Relaxed structures from a DFT study of Ni(EtCp) adsorbed on Ni(111)

They can include metastable forms and reference structures, such as a clean host or a free molecule. Learned potentials proposed many of the starting structures, and made any amorphous part.

A slab (C7H9Ni65, net moment 39.9 μB), relaxed in rev-vdW-DF2 with the first 32 atoms held:
81
Lattice="9.8909 0 0 -4.9455 8.5658 0 0 0 22.5" pbc="T T F"
Ni 0 0 6
Ni 2.473 0 6
Ni 4.946 0 6
Ni 7.418 0 6
Ni -1.236 2.141 6
Ni 1.236 2.141 6
Ni 3.709 2.141 6
Ni 6.182 2.141 6
Ni -2.473 4.283 6
Ni 0 4.283 6
Ni 2.473 4.283 6
Ni 4.946 4.283 6
Ni -3.709 6.424 6
Ni -1.236 6.424 6
Ni 1.236 6.424 6
Ni 3.709 6.424 6
Ni 0 1.428 8.019
Ni 2.473 1.428 8.019
Ni 4.946 1.428 8.019
Ni 7.418 1.428 8.019
Ni -1.236 3.569 8.019
Ni 1.236 3.569 8.019
Ni 3.709 3.569 8.019
Ni 6.182 3.569 8.019
Ni -2.473 5.71 8.019
Ni 0 5.71 8.019
Ni 2.473 5.71 8.019
Ni 4.946 5.71 8.019
Ni -3.709 7.852 8.019
Ni -1.236 7.852 8.019
Ni 1.236 7.852 8.019
Ni 3.709 7.852 8.019
Ni 1.241 0.71 10.036
Ni 3.714 0.715 10.04
Ni 6.187 0.705 10.021
Ni 8.659 0.713 10.038
Ni 0.003 2.851 10.038
Ni 2.48 2.851 10.039
Ni 4.95 2.853 10.032
Ni 7.424 2.853 10.032
Ni -1.228 4.996 10.023
Ni 1.241 4.993 10.032
Ni 3.709 4.997 10.022
Ni 6.186 4.994 10.033
Ni -2.471 7.134 10.039
Ni 0.004 7.136 10.033
Ni 2.478 7.136 10.032
Ni 4.953 7.134 10.04
Ni 1.241 2.136 12.034
Ni 6.186 2.115 12.027
Ni -2.455 4.292 12.035
Ni 0.006 4.283 12.029
Ni 2.476 4.283 12.028
Ni 4.932 4.292 12.034
Ni -1.23 6.422 12.029
Ni 1.24 6.423 12.034
Ni 3.709 6.422 12.03
Ni -4.94 8.565 12.037
Ni -2.469 8.564 12.037
Ni 0.006 8.56 12.029
Ni 2.477 8.559 12.03
Ni -1.234 2.138 12.05
Ni 3.715 2.141 12.055
Ni -3.705 6.421 12.055
Ni 6.191 3.541 13.851
H -0.264 4.487 14.562
H -0.878 2.042 14.944
H 4.023 2.591 15.422
H 6.34 1.191 15.459
C 6.247 2.273 15.515
C 5.023 3.011 15.499
C -0.125 3.986 15.536
H 4.646 5.23 15.525
C 7.343 3.198 15.595
H 0.915 3.631 15.576
C 5.352 4.404 15.555
C 6.776 4.518 15.613
H -2.555 5.449 15.64
C -1.099 2.823 15.696
H -0.257 4.741 16.326
H -0.94 2.341 16.679

A slab (C7H9Ni65, net moment 39.9 μB), relaxed in rev-vdW-DF2 with the first 32 atoms held:
81
Lattice="9.8909 0 0 -4.9455 8.5658 0 0 0 22.5" pbc="T T F"
Ni 0 0 6
Ni 2.473 0 6
Ni 4.946 0 6
Ni 7.418 0 6
Ni -1.236 2.141 6
Ni 1.236 2.141 6
Ni 3.709 2.141 6
Ni 6.182 2.141 6
Ni -2.473 4.283 6
Ni 0 4.283 6
Ni 2.473 4.283 6
Ni 4.946 4.283 6
Ni -3.709 6.424 6
Ni -1.236 6.424 6
Ni 1.236 6.424 6
Ni 3.709 6.424 6
Ni 0 1.428 8.019
Ni 2.473 1.428 8.019
Ni 4.946 1.428 8.019
Ni 7.418 1.428 8.019
Ni -1.236 3.569 8.019
Ni 1.236 3.569 8.019
Ni 3.709 3.569 8.019
Ni 6.182 3.569 8.019
Ni -2.473 5.71 8.019
Ni 0 5.71 8.019
Ni 2.473 5.71 8.019
Ni 4.946 5.71 8.019
Ni -3.709 7.852 8.019
Ni -1.236 7.852 8.019
Ni 1.236 7.852 8.019
Ni 3.709 7.852 8.019
Ni 1.237 0.71 10.039
Ni 3.715 0.71 10.037
Ni 6.187 0.711 10.033
Ni 8.659 0.71 10.033
Ni 0.01 2.856 10.021
Ni 2.476 2.853 10.032
Ni 4.946 2.856 10.023
Ni 7.422 2.853 10.03
Ni -1.235 4.992 10.039
Ni 1.24 4.995 10.033
Ni 3.714 4.995 10.034
Ni 6.188 4.993 10.039
Ni -2.468 7.135 10.035
Ni 0.004 7.138 10.038
Ni 2.478 7.13 10.023
Ni 4.95 7.139 10.04
Ni 1.244 2.143 12.03
Ni 3.711 2.145 12.026
Ni 6.17 2.148 12.033
Ni -1.213 2.154 12.025
Ni 0.008 4.282 12.028
Ni 2.477 4.281 12.037
Ni 4.946 4.281 12.031
Ni -3.704 6.423 12.037
Ni -1.234 6.422 12.034
Ni 1.242 6.419 12.03
Ni 3.712 6.419 12.032
Ni 2.473 8.542 12.038
Ni -2.471 8.562 12.032
Ni 0 0 12.06
Ni -2.47 4.279 12.054
Ni 0.005 8.564 12.051
Ni 7.454 1.426 13.85
H -0.695 8.411 14.608
H 4.404 2.369 14.941
H -0.48 2.765 15.407
H 9.287 0.058 15.528
C 8.506 2.168 15.493
C 7.168 2.669 15.51
H 6.877 3.716 15.453
C 4.028 0.33 15.575
C 7.06 0.366 15.618
H 2.941 0.486 15.618
C 8.441 0.74 15.555
C 6.261 1.556 15.597
C 4.769 1.657 15.705
H 1.736 7.913 15.65
H -0.641 8.195 16.378
H 4.529 2.12 16.68

A slab (C7H9Ni65, net moment 39.9 μB), relaxed in rev-vdW-DF2 with the first 32 atoms held:
81
Lattice="9.8909 0 0 -4.9455 8.5658 0 0 0 22.5" pbc="T T F"
Ni 0 0 6
Ni 2.473 0 6
Ni 4.946 0 6
Ni 7.418 0 6
Ni -1.236 2.141 6
Ni 1.236 2.141 6
Ni 3.709 2.141 6
Ni 6.182 2.141 6
Ni -2.473 4.283 6
Ni 0 4.283 6
Ni 2.473 4.283 6
Ni 4.946 4.283 6
Ni -3.709 6.424 6
Ni -1.236 6.424 6
Ni 1.236 6.424 6
Ni 3.709 6.424 6
Ni 0 1.428 8.019
Ni 2.473 1.428 8.019
Ni 4.946 1.428 8.019
Ni 7.418 1.428 8.019
Ni -1.236 3.569 8.019
Ni 1.236 3.569 8.019
Ni 3.709 3.569 8.019
Ni 6.182 3.569 8.019
Ni -2.473 5.71 8.019
Ni 0 5.71 8.019
Ni 2.473 5.71 8.019
Ni 4.946 5.71 8.019
Ni -3.709 7.852 8.019
Ni -1.236 7.852 8.019
Ni 1.236 7.852 8.019
Ni 3.709 7.852 8.019
Ni 1.238 0.709 10.039
Ni 3.716 0.709 10.038
Ni 6.187 0.711 10.032
Ni 8.659 0.71 10.033
Ni 0.009 2.856 10.021
Ni 2.477 2.853 10.032
Ni 4.945 2.856 10.021
Ni 7.423 2.853 10.03
Ni -1.234 4.992 10.039
Ni 1.24 4.995 10.033
Ni 3.714 4.996 10.033
Ni 6.189 4.993 10.039
Ni -2.468 7.135 10.036
Ni 0.005 7.138 10.04
Ni 2.478 7.131 10.024
Ni 4.95 7.138 10.04
Ni 1.243 2.141 12.027
Ni 3.71 2.141 12.028
Ni 6.168 2.148 12.026
Ni -1.213 2.151 12.028
Ni 0.009 4.281 12.029
Ni 2.477 4.282 12.034
Ni 4.946 4.282 12.028
Ni -3.703 6.421 12.037
Ni -1.233 6.421 12.037
Ni 1.243 6.419 12.031
Ni 3.712 6.419 12.032
Ni 2.475 8.544 12.039
Ni -2.469 8.56 12.034
Ni -2.469 4.276 12.056
Ni -4.943 8.564 12.056
Ni 0.007 8.564 12.055
Ni 7.436 1.44 13.85
H 3.868 1.762 14.546
H 5.301 3.832 14.939
H -0.108 1.575 15.44
C 8.699 1.531 15.509
C 3.912 2.275 15.524
C 7.809 2.651 15.518
H -1.792 3.698 15.466
H 3.334 7.887 15.533
H 5.679 0.054 15.629
C 7.906 0.342 15.559
C 6.528 0.732 15.607
C 6.458 2.165 15.588
H 3.063 2.972 15.568
C 5.232 3.022 15.688
H 3.773 1.515 16.309
H 5.25 3.525 16.673

A slab (C7H9Ni65, net moment 39.4 μB), relaxed in rev-vdW-DF2 with the first 32 atoms held:
81
Lattice="9.8909 0 0 -4.9455 8.5658 0 0 0 22.5" pbc="T T F"
Ni 0 0 6
Ni 2.473 0 6
Ni 4.946 0 6
Ni 7.418 0 6
Ni -1.236 2.141 6
Ni 1.236 2.141 6
Ni 3.709 2.141 6
Ni 6.182 2.141 6
Ni -2.473 4.283 6
Ni 0 4.283 6
Ni 2.473 4.283 6
Ni 4.946 4.283 6
Ni -3.709 6.424 6
Ni -1.236 6.424 6
Ni 1.236 6.424 6
Ni 3.709 6.424 6
Ni 0 1.428 8.019
Ni 2.473 1.428 8.019
Ni 4.946 1.428 8.019
Ni 7.418 1.428 8.019
Ni -1.236 3.569 8.019
Ni 1.236 3.569 8.019
Ni 3.709 3.569 8.019
Ni 6.182 3.569 8.019
Ni -2.473 5.71 8.019
Ni 0 5.71 8.019
Ni 2.473 5.71 8.019
Ni 4.946 5.71 8.019
Ni -3.709 7.852 8.019
Ni -1.236 7.852 8.019
Ni 1.236 7.852 8.019
Ni 3.709 7.852 8.019
Ni 1.24 0.715 10.012
Ni 8.659 0.711 10.025
Ni 2.493 2.841 10.048
Ni -0.001 2.853 10.02
Ni -1.232 4.988 10.022
Ni 1.237 4.994 10.025
Ni 3.713 4.992 10.02
Ni 6.192 4.994 10.028
Ni -2.463 7.135 10.012
Ni 2.479 7.132 10.021
Ni 4.955 7.135 10.03
Ni 3.732 0.72 10.065
Ni 6.176 0.707 10.056
Ni 4.947 2.844 10.051
Ni 7.402 2.843 10.055
Ni 0.01 7.162 10.053
Ni 2.439 0.022 11.968
Ni -1.224 2.133 12.027
Ni 1.217 2.147 12.004
Ni -2.465 4.282 12.041
Ni 0.009 4.265 12.026
Ni 2.472 4.293 12.016
Ni 4.956 4.314 11.999
Ni -1.191 6.372 11.994
Ni 1.266 6.401 12.022
Ni 3.722 6.419 12.028
Ni 2.511 8.539 12.003
Ni 4.946 8.56 12.034
Ni 6.193 2.127 12.094
Ni 6.177 6.411 12.061
Ni 3.681 2.168 12.152
Ni 0.014 8.515 12.236
Ni -2.265 7.267 13.785
C 5.199 1.486 13.897
H 6.189 1.995 14.02
C 3.953 2.181 14.235
C 5.04 0.1 14.3
H 3.894 3.261 14.386
H 0.932 8.025 14.583
H 0.958 1.309 14.683
C 3.075 1.262 14.873
H 1.614 3.703 14.926
C -1.236 8.54 14.908
C 1.727 1.585 15.436
H -1.423 7.832 15.738
C 1.532 3.054 15.813
H 0.531 3.21 16.239
H 1.535 0.927 16.302
H 2.278 3.383 16.553

A slab (C7H9Ni65, net moment 39.2 μB), relaxed in rev-vdW-DF2 with the first 32 atoms held:
81
Lattice="9.8909 0 0 -4.9455 8.5658 0 0 0 22.5" pbc="T T F"
Ni 0 0 6
Ni 2.473 0 6
Ni 4.946 0 6
Ni 7.418 0 6
Ni -1.236 2.141 6
Ni 1.236 2.141 6
Ni 3.709 2.141 6
Ni 6.182 2.141 6
Ni -2.473 4.283 6
Ni 0 4.283 6
Ni 2.473 4.283 6
Ni 4.946 4.283 6
Ni -3.709 6.424 6
Ni -1.236 6.424 6
Ni 1.236 6.424 6
Ni 3.709 6.424 6
Ni 0 1.428 8.019
Ni 2.473 1.428 8.019
Ni 4.946 1.428 8.019
Ni 7.418 1.428 8.019
Ni -1.236 3.569 8.019
Ni 1.236 3.569 8.019
Ni 3.709 3.569 8.019
Ni 6.182 3.569 8.019
Ni -2.473 5.71 8.019
Ni 0 5.71 8.019
Ni 2.473 5.71 8.019
Ni 4.946 5.71 8.019
Ni -3.709 7.852 8.019
Ni -1.236 7.852 8.019
Ni 1.236 7.852 8.019
Ni 3.709 7.852 8.019
Ni 1.244 0.715 10.035
Ni 3.714 0.707 10.032
Ni 6.187 0.706 10.024
Ni 8.661 0.708 10.024
Ni 2.475 2.848 10.01
Ni 7.422 2.845 10.02
Ni 4.943 2.85 10.04
Ni -1.23 4.992 10.044
Ni 1.207 5.002 10.04
Ni 3.725 5.004 9.996
Ni 6.183 4.995 10.028
Ni 4.954 7.139 10.025
Ni 0.006 2.871 10.057
Ni -2.448 7.128 10.056
Ni 0.014 7.125 10.065
Ni 2.456 7.116 10.059
Ni 2.512 4.338 11.893
Ni 4.953 0.019 12.017
Ni 1.249 2.115 12.043
Ni 6.179 2.131 12.029
Ni 8.646 2.11 12.016
Ni 7.375 4.258 11.991
Ni 3.742 6.432 12.019
Ni 6.182 6.418 12.029
Ni -4.931 8.561 12.023
Ni -2.463 8.563 12.04
Ni 2.483 8.561 12.015
Ni 3.717 2.134 12.073
Ni 4.94 4.273 12.053
Ni -1.233 6.418 12.088
Ni -0.034 4.228 12.179
Ni 1.29 6.408 12.234
Ni 2.438 3.265 13.81
C -0.194 5.611 13.848
H -1.072 6.296 13.994
C -0.335 4.203 14.2
C 1.146 6.079 14.263
H 3.138 8.193 14.313
H -1.304 3.744 14.414
H 0.629 8.154 14.524
C 0.877 3.801 14.913
C 1.799 4.894 14.887
C 1.243 7.39 15.035
C 2.648 7.932 15.27
H 0.881 2.967 15.625
H 2.625 5.027 15.591
H 3.297 7.201 15.776
H 7.558 0.276 15.888
H 0.759 7.213 16.018
